Relaxed structures: I4/mmm Sr3Ti2O7(001) on P63mc MgTe(11-20)

4 cells of Sr3Ti2O7(001) on 1 of MgTe(11-20), with [100] along [0001]; the film is strained by +1.2% and −4.6% in the plane and +1.4% along its normal. The learned potential PET-MAD placed the film on the substrate, for up to three pairs of terminations. DFT then relaxed up to 6 Å on each side of the interface, with the rest of the substrate held and the rest of the film rigid, and the same atoms of each slab alone.

The interface (16 Mg, 56 O, 24 Sr, 16 Te and 16 Ti atoms), relaxed in r2SCAN+rVV10:
128
Lattice="7.4361 0 0 0 7.8884 0 0 0 50.4" pbc="T T F"
Te 4.574 1.471 6.883
Te 0.86 6.427 6.886
Mg 7.114 0.871 7.604
Mg 3.399 7.025 7.606
Te 0.951 2.617 9.34
Mg 3.771 2.609 9.269
Mg 0.056 5.284 9.267
Te 4.671 5.275 9.337
Mg 0.02 1.315 11.616
Te 4.665 1.315 11.616
Te 0.947 6.574 11.616
Mg 3.738 6.574 11.616
Te 0.947 2.63 13.893
Mg 3.738 2.63 13.893
Mg 0.02 5.259 13.893
Te 4.665 5.259 13.893
Mg 0.02 1.315 16.171
Te 4.665 1.315 16.171
Te 0.947 6.574 16.171
Mg 3.738 6.574 16.171
Te 0.98 2.703 18.356
Te 4.704 5.199 18.362
Mg 3.762 2.582 18.488
Mg 0.054 5.33 18.527
Mg 0.01 1.393 20.569
Mg 3.727 6.486 20.585
Te 4.68 1.194 20.758
Te 0.96 6.688 20.852
Te 0.977 2.82 22.669
Te 4.719 5.078 22.69
Mg 3.681 2.417 23.053
Mg 7.414 5.417 23.166
O 3.83 1.883 24.961
O 0.116 5.835 25.139
Sr 1.825 0.093 25.322
Sr 5.479 7.796 25.358
O 7.229 1.714 25.476
Sr 5.604 3.742 25.476
Sr 1.93 3.948 25.527
O 3.45 6.003 25.488
O 1.852 2.062 27.182
O 5.559 6.015 27.212
Ti 7.4 1.891 27.273
O 3.894 3.816 27.281
O 7.224 3.825 27.311
Ti 0 5.879 27.311
Ti 3.663 5.906 27.268
O 0.214 7.732 27.342
O 5.514 1.595 27.398
O 3.465 7.839 27.369
Ti 3.698 1.904 27.451
O 1.81 5.521 27.482
O 3.624 1.92 29.311
O 7.427 1.859 29.339
Sr 1.79 3.864 29.336
Sr 5.55 3.901 29.319
O 7.335 5.823 29.303
Sr 1.806 7.77 29.349
Sr 5.556 7.769 29.32
O 3.72 5.84 29.355
O 1.814 1.882 31.3
Ti 3.673 1.883 31.327
O 5.532 1.882 31.3
Ti 7.391 1.883 31.327
O 3.672 3.855 31.302
O 7.39 3.855 31.302
O 1.814 5.827 31.3
Ti 3.673 5.827 31.327
O 5.532 5.827 31.3
Ti 7.391 5.827 31.327
O 3.672 7.799 31.302
O 7.39 7.799 31.302
Sr 1.814 3.855 33.141
Sr 5.532 3.855 33.141
Sr 1.814 7.799 33.141
Sr 5.532 7.799 33.141
O 3.673 1.883 33.31
O 7.391 1.883 33.31
O 3.673 5.827 33.31
O 7.391 5.827 33.31
O 1.814 3.855 35.635
O 5.532 3.855 35.635
O 1.814 7.799 35.635
O 5.532 7.799 35.635
Sr 3.673 1.883 35.803
Sr 7.391 1.883 35.803
Sr 3.673 5.827 35.803
Sr 7.391 5.827 35.803
O 1.812 1.883 37.643
O 5.53 1.883 37.643
Ti 1.814 3.855 37.617
O 3.673 3.855 37.645
Ti 5.532 3.855 37.617
O 7.391 3.855 37.645
O 1.812 5.827 37.643
O 5.53 5.827 37.643
Ti 1.814 7.799 37.617
O 3.673 7.799 37.645
Ti 5.532 7.799 37.617
O 7.391 7.799 37.645
Sr 3.675 1.883 39.593
Sr 7.393 1.883 39.593
O 1.815 3.854 39.605
O 5.533 3.854 39.605
Sr 3.675 5.827 39.593
Sr 7.393 5.827 39.593
O 1.815 7.798 39.605
O 5.533 7.798 39.605
O 1.817 1.876 41.602
O 5.535 1.876 41.602
O 3.675 3.843 41.575
O 7.393 3.843 41.575
Ti 1.816 3.859 41.627
Ti 5.534 3.859 41.627
O 1.817 5.821 41.602
O 5.535 5.821 41.602
Ti 1.816 7.803 41.627
O 3.675 7.787 41.575
Ti 5.534 7.803 41.627
O 7.393 7.787 41.575
Sr 3.678 1.883 43.383
Sr 7.396 1.883 43.383
Sr 3.678 5.827 43.383
Sr 7.396 5.827 43.383
O 1.815 3.851 43.559
O 5.533 3.851 43.559
O 1.815 7.795 43.559
O 5.533 7.795 43.559

The strained slab of I4/mmm Sr3Ti2O7(001) alone (56 O, 24 Sr and 16 Ti atoms), relaxed in r2SCAN+rVV10:
96
Lattice="7.4361 0 0 0 7.8884 0 0 0 32" pbc="T T F"
O 3.676 1.872 6.902
O 7.36 1.872 6.902
O 3.642 5.816 6.902
O 7.394 5.816 6.902
Sr 5.518 3.907 7.011
Sr 1.8 7.851 7.011
Sr 1.8 3.874 7.063
Sr 5.518 7.818 7.063
Ti 3.673 1.927 8.842
Ti 7.363 1.927 8.843
Ti 3.645 5.871 8.843
Ti 7.392 5.872 8.843
O 5.518 1.546 8.908
O 1.8 2.121 8.877
O 3.911 3.828 8.865
O 7.125 3.828 8.865
O 1.8 5.491 8.908
O 5.518 6.065 8.878
O 0.193 7.772 8.865
O 3.406 7.772 8.865
O 3.656 1.88 10.86
O 7.38 1.881 10.86
Sr 1.8 3.858 10.884
Sr 5.518 3.879 10.893
O 3.662 5.825 10.86
O 7.374 5.825 10.86
Sr 1.8 7.823 10.893
Sr 5.518 7.803 10.883
O 1.8 1.886 12.834
O 5.518 1.886 12.834
O 3.658 3.859 12.835
O 7.376 3.859 12.835
O 1.8 5.83 12.834
O 5.518 5.83 12.834
O 3.658 7.803 12.835
O 7.376 7.803 12.835
Ti 3.659 1.886 12.86
Ti 7.377 1.886 12.86
Ti 3.659 5.83 12.86
Ti 7.377 5.83 12.86
Sr 1.8 3.858 14.675
Sr 5.518 3.858 14.675
Sr 1.8 7.803 14.675
Sr 5.518 7.803 14.675
O 3.659 1.886 14.844
O 7.377 1.886 14.844
O 3.659 5.83 14.844
O 7.377 5.83 14.844
O 1.8 3.858 17.168
O 5.518 3.858 17.168
O 1.8 7.803 17.168
O 5.518 7.803 17.168
Sr 3.659 1.887 17.337
Sr 7.377 1.887 17.337
Sr 3.659 5.831 17.337
Sr 7.377 5.831 17.337
O 1.798 1.887 19.177
O 5.516 1.887 19.177
Ti 1.8 3.858 19.151
O 3.659 3.858 19.178
Ti 5.518 3.858 19.151
O 7.377 3.858 19.178
O 1.798 5.831 19.177
O 5.516 5.831 19.177
Ti 1.8 7.803 19.151
O 3.659 7.803 19.178
Ti 5.518 7.803 19.151
O 7.377 7.803 19.178
Sr 3.661 1.886 21.127
Sr 7.379 1.886 21.127
O 1.801 3.858 21.139
O 5.519 3.858 21.139
Sr 3.661 5.83 21.127
Sr 7.379 5.83 21.127
O 1.801 7.802 21.139
O 5.519 7.802 21.139
O 1.803 1.88 23.135
O 5.521 1.88 23.135
O 3.661 3.846 23.109
O 7.379 3.846 23.109
O 1.803 5.824 23.135
O 5.521 5.824 23.135
O 3.661 7.791 23.109
O 7.379 7.791 23.109
Ti 1.802 3.862 23.161
Ti 5.52 3.862 23.161
Ti 1.802 7.806 23.161
Ti 5.52 7.806 23.161
Sr 3.664 1.887 24.917
Sr 7.382 1.887 24.917
Sr 3.664 5.831 24.917
Sr 7.382 5.831 24.917
O 1.801 3.854 25.093
O 5.519 3.854 25.093
O 1.801 7.799 25.093
O 5.519 7.799 25.093
